Relaxed structures from a DFT study of a Si dangling bond (backed by three Si, a centre of the Pb family) near the interface of HfO2/SiO2 on Si(110)

They can include metastable forms and reference structures, such as a clean host or a free molecule. Learned potentials proposed many of the starting structures, and made any amorphous part.

A periodic cell (H7Hf68O260Si244, charge +1), relaxed in HSE06:
579
Lattice="10.8885 11.549 0 -10.8885 11.549 0 -0.6497 0.8591 35.8661" pbc="T T T"
Si 2.429 5.837 0.193
Si 2.429 17.387 0.186
Si -2.834 5.98 0.323
Si 1.204 7.891 0.334
Si -4.138 7.957 0.291
Si 6.749 7.961 0.29
Si -8.312 9.845 0.262
Si 2.574 9.845 0.257
Si -2.835 17.534 0.315
Si 1.205 19.441 0.336
Si -2.954 10.025 0.36
Si 7.941 10.026 0.357
Si -4.089 15.497 0.39
Si 6.8 15.495 0.385
Si 6.536 11.918 0.539
Si -8.264 13.668 0.51
Si 2.624 13.668 0.489
Si 1.148 3.924 0.578
Si -9.618 11.757 0.585
Si 1.267 11.758 0.577
Si -4.353 11.918 0.56
Si -2.747 13.585 0.551
Si 8.146 13.584 0.551
Si 1.145 15.472 0.561
Si 3.963 5.943 2.103
Si 3.962 17.491 2.096
Si -5.546 7.885 2.207
Si 5.341 7.888 2.207
Si -6.962 9.777 2.241
Si 3.922 9.778 2.234
Si -1.507 5.957 2.308
Si -0.129 7.897 2.305
Si -1.522 9.835 2.287
Si -5.502 15.597 2.309
Si 5.386 15.596 2.299
Si -1.51 17.51 2.301
Si -0.126 19.448 2.308
Si -1.519 21.384 2.288
Si -1.407 2.077 2.45
Si -5.668 11.732 2.444
Si 5.216 11.733 2.415
Si -1.41 13.626 2.447
Si -6.917 13.704 2.42
Si 3.968 13.705 2.398
Si -0.079 0.15 2.479
Si -0.15 4.035 2.486
Si -0.083 11.699 2.471
Si -0.155 15.585 2.469
Si 2.634 5.964 4.137
Si 2.631 17.512 4.128
Si -2.837 5.969 4.239
Si -4.227 7.866 4.179
Si 1.231 7.868 4.227
Si 6.657 7.872 4.182
Si -8.271 9.769 4.224
Si -2.854 9.784 4.228
Si 2.609 9.771 4.213
Si 8.035 9.786 4.228
Si 6.702 15.596 4.245
Si -2.842 17.524 4.231
Si 1.233 19.418 4.231
Si 1.257 4.062 4.343
Si -9.593 11.708 4.332
Si -4.208 11.708 4.292
Si 1.288 11.71 4.321
Si 6.68 11.71 4.254
Si -2.868 13.645 4.28
Si 8.025 13.644 4.281
Si -8.297 13.679 4.316
Si 2.581 13.684 4.285
Si -4.188 15.599 4.256
Si 1.247 15.615 4.325
Si 3.962 5.952 6.115
Si -5.555 7.855 6.115
Si 5.325 7.867 6.118
Si 3.979 9.787 6.14
Si 3.96 17.498 6.103
Si -0.12 0.166 6.183
Si -1.476 2.1 6.197
Si -1.477 5.952 6.164
Si -0.106 7.863 6.166
Si -6.898 9.781 6.155
Si -1.486 9.781 6.154
Si -5.559 11.717 6.216
Si -0.13 11.716 6.171
Si 5.324 11.721 6.16
Si -6.901 13.654 6.21
Si -1.485 13.651 6.193
Si 3.98 13.659 6.167
Si -5.557 15.585 6.167
Si -0.131 15.591 6.233
Si 5.332 15.584 6.151
Si -1.489 17.514 6.157
Si -0.105 19.419 6.171
Si -1.486 21.335 6.16
Si -0.114 4.032 6.255
Si -4.213 7.843 8.04
Si -9.608 11.715 8.049
Si 1.272 11.715 8.031
Si -2.826 5.931 8.079
Si 2.627 5.93 8.083
Si 1.28 7.866 8.069
Si 6.652 7.869 8.051
Si -8.252 9.797 8.089
Si -2.864 9.771 8.075
Si 2.623 9.792 8.073
Si 8.026 9.785 8.083
Si 6.677 11.724 8.078
Si -8.251 13.641 8.138
Si 8.052 13.647 8.126
Si -2.85 13.653 8.121
Si 2.613 13.654 8.076
Si -4.21 15.578 8.098
Si 1.25 15.572 8.145
Si 6.688 15.567 8.075
Si -2.859 17.512 8.06
Si 2.619 17.486 8.068
Si 1.278 19.429 8.08
Si 1.27 4.008 8.177
Si -4.203 11.716 8.15
Si -1.383 5.921 9.946
Si -5.595 7.85 9.941
Si -0.142 11.693 9.867
Si -1.425 17.527 9.913
Si -0.12 23.252 9.893
Si -1.425 2.085 10.033
Si -0.08 7.863 9.974
Si 5.276 7.862 9.965
Si -1.466 9.766 9.958
Si 3.935 9.798 10.043
Si 5.298 11.722 9.979
Si -1.434 13.637 10.006
Si 3.932 13.658 10.02
Si 5.344 15.546 10.005
Si -5.544 15.557 10.046
Si 3.957 17.45 10.025
Si -0.082 19.445 9.989
Si -1.479 21.343 9.993
Si -0.046 3.988 10.143
Si 3.944 5.909 10.058
Si -6.925 9.792 10.061
Si -5.562 11.712 10.1
Si -6.924 13.643 10.103
Si -0.122 15.595 10.073
Si -4.13 7.84 11.748
Si -2.759 5.953 11.797
Si 6.727 7.859 11.788
Si -9.7 11.711 11.789
Si 1.159 11.713 11.754
Si 6.7 11.74 11.846
Si 2.408 13.691 11.842
Si 6.888 15.535 11.8
Si -3.982 15.562 11.825
Si -2.762 17.543 11.791
Si 1.251 7.836 11.91
Si -2.756 9.757 11.924
Si 8.061 9.8 11.933
Si 1.291 19.384 11.908
Si 2.578 5.906 12.023
Si -8.325 9.818 11.989
Si 2.539 9.808 11.982
Si -4.104 11.695 11.985
Si -8.294 13.583 12.043
Si -2.734 13.597 11.96
Si 8.136 13.576 11.971
Si 2.586 17.454 11.975
Si 1.073 15.594 12.117
Si 1.179 3.957 12.221
Si 5.413 15.569 13.531
Si -5.482 7.901 13.617
Si 5.182 11.924 13.594
Si 3.865 13.828 13.595
Si -5.393 15.59 13.615
Si 5.411 7.951 13.694
Si 4.117 9.869 13.749
Si -0.112 11.756 13.69
Si -0.135 23.253 13.69
Si 4.119 5.925 13.809
Si -1.584 5.953 13.801
Si -0.085 7.765 13.819
Si -6.776 9.782 13.791
Si 4.108 17.463 13.776
Si -1.583 17.552 13.791
Si -0.055 19.332 13.797
Si -1.387 21.226 13.832
Si -1.357 9.728 13.861
Si -6.747 13.697 13.863
Si -5.405 11.652 13.957
Si -1.665 1.886 14.101
Si -1.641 13.51 14.065
Si -0.403 15.569 14.121
Si -0.401 3.954 14.152
O -9.675 11.885 14.67
O 1.231 11.955 14.674
H 5.89 12.189 14.845
H -2.582 6.119 14.894
O -4.481 8.325 14.867
H -2.571 17.733 14.89
O 6.369 8.315 14.976
O 3.316 14.28 15.114
O 0.89 7.706 15.174
O 5.657 15.45 15.203
O 0.821 19.361 15.22
O 3.548 5.423 15.303
O -2.247 9.619 15.263
O -2.728 13.174 15.317
O -7.385 14.252 15.295
O -5.13 15.582 15.292
O 3.535 16.973 15.269
O -2.126 20.865 15.268
O -7.017 9.552 15.42
O 3.854 9.709 15.377
O 8.249 13.02 15.389
O -4.341 11.089 15.548
O 0.262 15.815 15.633
O 0.243 4.2 15.671
Si -3.749 9.402 15.786
Si 4.127 15.53 15.832
Si 7.291 9.22 15.938
Si -6.66 15.605 15.932
O 6.871 10.781 16.111
O 0.475 10.091 16.215
Si 1.236 11.515 16.215
Si -9.655 11.551 16.234
O 0.403 21.723 16.382
Si 0.96 8.58 16.519
Si -3.422 12.279 16.48
Si 7.622 12.136 16.622
Si 0.866 20.189 16.595
O -8.182 11.343 16.839
Si -7.492 9.882 16.911
Si 3.436 9.913 16.9
O 2.666 11.342 16.929
O -10.362 12.715 17.031
O 0.386 12.557 17.052
Si -0.172 4.502 17.193
O 2.425 8.666 17.192
Si -0.145 16.067 17.166
O -1.526 5.39 17.311
O -3.923 8.912 17.285
O -1.502 16.944 17.345
O 2.346 20.243 17.251
O 7.206 8.493 17.359
O -4.502 13.02 17.439
O 4.033 15.434 17.417
O -2.387 11.542 17.463
O 6.528 12.965 17.508
O -6.756 15.555 17.514
O -0.078 8.054 17.605
O 8.795 11.674 17.638
O -0.127 19.608 17.694
O -0.487 14.7 17.945
O -0.514 3.172 18.037
O 1.013 5.276 17.978
O 1.036 16.811 17.982
O 4.51 9.937 18.106
O -6.428 9.979 18.119
Si 0.451 1.952 18.414
O -3.909 6.041 18.434
Si 0.416 13.451 18.375
Si -2.336 5.831 18.617
O -3.858 17.447 18.637
Si -2.27 17.304 18.699
O -1.988 7.421 19.017
O 1.875 13.814 18.978
O -8.994 13.914 19.027
Hf -4.132 8.015 19.066
Si -0.476 8.056 19.146
Si -4.477 13.388 19.053
Si 6.49 13.372 19.085
O -1.933 18.87 19.192
Hf -4.047 19.501 19.187
O -3.668 14.739 19.278
O 7.247 14.764 19.295
Hf 3.611 15.261 19.327
Si -0.447 19.567 19.257
Hf -1.895 11.164 19.39
Hf -7.304 15.326 19.387
Hf 9.101 11.154 19.498
O -0.124 1.027 19.645
Si 1.178 5.602 19.578
O -6.186 7.949 19.623
O -0.236 12.587 19.609
Si 1.217 17.103 19.587
O 4.765 7.933 19.68
Si -6.728 9.524 19.668
Si 4.214 9.506 19.664
O -5.957 13.629 19.738
O 4.978 13.613 19.725
O 2.757 5.622 19.842
O -3.243 9.65 19.837
O 2.801 17.133 19.816
O 0.503 7.046 19.924
O -0.589 9.496 19.869
O 7.692 9.65 19.88
O -3.712 12.183 19.872
O -2.014 5.096 20.022
O 7.251 12.203 19.96
O 0.563 18.543 19.979
O -0.542 21.007 19.983
O 2.72 9.814 20.134
O -8.213 9.853 20.141
O -1.923 16.501 20.061
O 0.546 15.916 20.442
O 0.472 4.453 20.453
O 4.974 16.347 20.452
O -5.916 16.366 20.529
Hf -3.955 4.569 20.704
O -5.705 10.139 20.746
O 5.219 10.161 20.736
Hf -3.93 16.115 20.702
O -4.25 6.761 20.92
Hf 1.563 13.002 21.044
O -4.201 18.282 21.01
Hf -9.305 13.021 21.086
O 2.956 14.489 21.094
O -7.932 14.526 21.159
Hf 4.483 6.681 21.447
O -1.919 11.296 21.436
Hf 4.432 18.212 21.37
O 9.012 11.324 21.531
Hf -4.012 10.784 21.578
Hf 6.898 10.795 21.605
O 3.126 12.039 21.786
O -7.74 12.053 21.816
Hf -0.866 4.805 21.902
O 0.672 11.207 21.947
Hf -0.818 16.172 21.904
O -1.4 7.422 22.025
O 3.086 8.003 22.046
O -10.197 11.219 21.995
Hf -6.331 13.676 21.986
Hf 4.55 13.654 21.962
O -4.518 14.621 22.037
O 6.342 14.633 22.031
O 3.038 19.532 21.993
Hf -0.943 9.434 22.148
Hf 2.457 10.011 22.142
O -1.357 19.057 22.106
Hf -8.439 10.017 22.16
Hf -0.916 21.036 22.257
O -2.909 5.073 22.491
O -3.131 9.217 22.526
O -2.819 16.591 22.487
O 7.767 9.243 22.602
O -5.253 12.03 22.615
O 5.622 12.027 22.623
O -1.459 2.999 22.689
O -1.481 14.408 22.685
O 0.987 2.17 22.829
O 3.376 5.611 22.802
Hf -3.227 7.153 22.762
O 0.975 13.716 22.792
O 3.369 17.138 22.76
Hf -3.155 18.689 22.803
O 0.897 8.784 22.885
O 0.498 5.599 22.972
O 0.476 17.104 22.954
O 0.922 20.359 22.973
O -5.329 7.413 23.057
O 5.601 7.42 23.106
Hf -0.777 12.419 23.216
Hf 10.095 12.496 23.244
Hf 1.741 18.532 23.43
Hf 1.764 7.005 23.457
Hf -3.346 14.443 23.743
O -7.15 14.465 23.724
O 3.722 14.453 23.69
Hf 7.54 14.524 23.726
O -7.132 10.023 23.762
O 3.755 10.039 23.766
O -1.151 10.473 23.813
O 8.192 12.615 23.83
O -2.683 12.508 23.87
O -1.132 22.11 23.907
O -4.931 16.235 24.438
O 5.95 16.253 24.434
Hf -6.895 16.408 24.535
Hf 3.983 16.408 24.507
Hf -6.035 8.491 24.609
Hf 4.854 8.511 24.625
O -4.627 10.12 24.596
O 6.259 10.143 24.637
Hf -5.946 11.676 24.565
Hf 4.952 11.704 24.58
O -2.588 6.77 24.714
Hf 1.884 13.85 24.718
Hf -9.002 13.866 24.74
O -2.573 18.249 24.738
O 3.318 7.131 24.843
O -4.859 13.419 24.793
O 6.024 13.45 24.801
O 3.307 18.657 24.798
O 0.184 12.675 24.978
O -10.731 12.753 25.015
O -7.78 12.338 25.246
O 3.115 12.347 25.249
O 2.066 4.298 25.263
O 2.07 15.829 25.251
O 0.672 18.34 25.34
O 0.671 6.824 25.354
Hf -2.628 10.546 25.386
Hf 8.245 10.515 25.431
O -2.96 3.557 25.633
O -2.962 15.061 25.632
Hf -3.759 5.473 25.996
O -5.058 7.098 25.978
O -1.186 9.241 25.971
Hf -3.765 16.991 26.004
O -5.04 18.636 25.994
O -1.24 20.719 25.961
Hf -1.11 7.361 26.093
Hf -1.107 18.849 26.104
O -2.003 12.023 26.454
O 8.876 12.02 26.452
O -6.406 9.235 26.581
O 4.487 9.228 26.597
O -5.654 11.806 26.619
O 5.23 11.81 26.637
O 3.872 16.973 26.64
O 3.879 5.414 26.653
Hf -4.466 13.89 26.741
Hf 6.432 13.923 26.736
Hf 1.734 5.686 26.806
Hf 1.739 17.229 26.794
O -9.299 13.609 26.885
O 1.575 13.603 26.865
O -3.546 9.852 27.044
Hf -11.006 12.087 27.042
Hf -0.111 12.063 27.04
O 7.343 9.855 27.104
O -6.493 14.109 27.213
O 4.4 14.122 27.211
O -2.317 6.158 27.298
O -2.322 17.671 27.317
O -9.18 10.843 27.366
O 1.727 10.839 27.37
Hf -7.658 12.352 27.404
Hf 3.235 12.364 27.407
O -4.674 15.817 27.403
O 6.209 15.854 27.392
Hf -6.453 7.345 27.456
Hf 4.445 7.334 27.46
O 0.133 4.683 27.572
O 2.433 7.541 27.611
O 0.128 16.229 27.563
O 2.425 19.1 27.591
Hf -5.188 10.21 27.898
Hf 5.684 10.209 27.922
O -0.143 7.434 27.959
O -0.143 18.97 27.966
Hf 1.113 9.045 28.272
Hf 1.097 20.595 28.267
Hf -6.502 15.734 28.433
Hf 4.383 15.748 28.424
O -0.442 1.774 28.471
O 2.448 4.556 28.467
O -0.499 10.457 28.49
O -4.056 13.165 28.5
O 6.841 13.208 28.5
O -0.435 13.304 28.469
O 2.443 16.107 28.459
O -0.517 22.008 28.478
Hf 1.027 3.053 28.708
Hf 1.018 14.601 28.687
O -5.554 8.51 28.921
O 5.322 8.503 28.939
Hf -1.133 5.691 28.964
O -6.614 11.434 28.997
O 4.269 11.445 29.01
Hf -1.134 17.229 28.978
O -5.992 17.611 29.03
O 4.878 17.627 29.028
O -8.268 13.381 29.262
O 2.618 13.393 29.252
O -2.636 4.627 29.716
O -2.83 11.296 29.674
O 8.045 11.312 29.67
O -2.641 16.175 29.733
Si -1.38 22.209 29.847
Si -1.361 10.658 29.858
Si -3.574 12.703 29.958
Si 7.311 12.725 29.955
O 0.188 4.364 30.128
O 1.74 8.954 30.077
O 0.183 15.895 30.127
O 1.728 20.506 30.069
O -6.223 14.84 30.336
O 4.661 14.861 30.327
O -1.638 9.202 30.401
O -1.666 20.752 30.384
O -1.174 6.758 30.628
Hf -5.536 7.239 30.632
Hf 5.354 7.223 30.64
Hf -6.788 12.682 30.578
Hf 4.093 12.703 30.583
O -2.559 13.745 30.631
O 8.332 13.753 30.639
O -1.171 18.311 30.633
O -0.449 11.511 30.874
O -4.864 12.452 30.886
O 6.018 12.476 30.881
O -0.464 23.056 30.867
O -3.674 7.595 31.028
O -3.676 19.129 31.045
Si -2.717 3.757 31.065
Si -2.72 15.294 31.074
Si -2.109 7.915 31.222
Si -2.112 19.467 31.223
O -6.907 8.41 31.367
O 3.987 8.393 31.385
Si 2.395 8.489 31.498
Si 2.389 20.043 31.489
O 0.424 2.332 31.62
O 0.433 13.877 31.644
Si 0.051 3.915 31.696
Si 0.052 15.456 31.7
Si -5.698 15.593 31.731
Si 5.191 15.612 31.72
O -6.054 17.141 31.709
O 4.836 17.16 31.706
O 1.794 7.049 31.927
O -4.101 15.451 31.883
O 6.788 15.472 31.868
O 1.798 18.599 31.917
O -1.499 4.101 32.101
O -7.577 11.775 32.125
O 3.305 11.788 32.127
Si -11.098 12.463 32.125
Si -0.205 12.46 32.139
O -1.498 15.637 32.106
O 1.112 4.659 32.657
O 1.998 9.525 32.657
O 1.11 16.215 32.652
O 1.989 21.073 32.653
O -1.904 8.29 32.782
O 4.45 14.675 32.839
O -1.895 19.858 32.778
O -6.441 14.664 32.855
O -1.584 12.665 32.952
O 9.309 12.671 32.951
Si -8.597 11.032 33.135
Si 2.295 11.034 33.139
O -10.004 11.811 33.098
O 0.881 11.802 33.116
Si 1.303 6.189 33.19
Si 1.302 17.744 33.183
O -0.162 6.603 33.694
O -0.162 18.162 33.687
Si -1.292 7.655 34.109
Si -1.291 19.215 34.105
O 2.291 6.394 34.482
Si -1.897 12.693 34.527
Si 9.002 12.694 34.528
Si -6.497 14.609 34.483
Si 4.396 14.612 34.467
O 2.291 17.949 34.474
O -8.134 10.929 34.698
O 2.763 10.929 34.701
O -2.437 6.863 34.925
O -2.684 11.325 34.92
O 8.214 11.326 34.92
O -2.441 18.421 34.914
H -5.687 8.778 34.965
O -0.607 8.809 35.017
H 5.199 8.786 34.965
O -5.819 13.242 35.044
O 5.082 13.244 35.018
O -2.708 14.032 34.957
O 8.193 14.034 34.96
O -8.035 14.618 34.975
O 2.857 14.613 34.957
O -5.732 15.954 34.99
O 5.16 15.954 34.981
O -0.607 20.363 35.02
O -0.468 1.23 35.257
H -0.452 4.6 35.313
O -0.48 12.784 35.257
H -0.453 16.153 35.294
